Relaxed structures: P-3m1 TiSe2(0001) on P63/mmc Ho(0001)

1 cell of TiSe2(0001) on 1 of Ho(0001), with [2-1-10] along [11-20]; the film is strained by +1.4% and +1.4% in the plane and −0.6% along its normal. The learned potential PET-MAD placed the film on the substrate, for up to three pairs of terminations. DFT then relaxed up to 6 Å on each side of the interface, with the rest of the substrate held and the rest of the film rigid, and the same atoms of each slab alone.

The interface (5 Ho, 4 Se and 2 Ti atoms), relaxed in r2SCAN+rVV10:
11
Lattice="3.5947 0 0 -1.7974 3.1131 0 0 0 35.84" pbc="T T F"
Ho 1.798 1.025 6.727
Ho 0.001 2.072 9.484
Ho 1.797 1.038 12.357
Ho 0.009 2.081 15.159
Ho 1.818 1.043 17.97
Se 0.02 0.007 19.98
Ti 1.816 1.047 21.63
Se 0.014 2.087 23.082
Se 0.018 0.019 26.105
Ti 1.81 1.044 27.608
Se 0.019 2.092 29.107

The slab of P63/mmc Ho(0001) alone (5 Ho atoms), relaxed in r2SCAN+rVV10:
5
Lattice="3.5947 0 0 -1.7974 3.1131 0 0 0 25.6" pbc="T T F"
Ho 1.798 1.025 7.167
Ho 0.001 2.072 9.924
Ho 1.797 1.038 12.797
Ho 0.007 2.072 15.577
Ho 1.833 1.018 18.284

The strained slab of P-3m1 TiSe2(0001) alone (4 Se and 2 Ti atoms), relaxed in r2SCAN+rVV10:
6
Lattice="3.5947 0 0 -1.7974 3.1131 0 0 0 22.4" pbc="T T F"
Se 0.014 0.031 6.613
Ti 1.81 1.067 8.118
Se 0.018 2.103 9.617
Se 0.018 0.03 12.664
Ti 1.81 1.054 14.167
Se 0.019 2.103 15.666
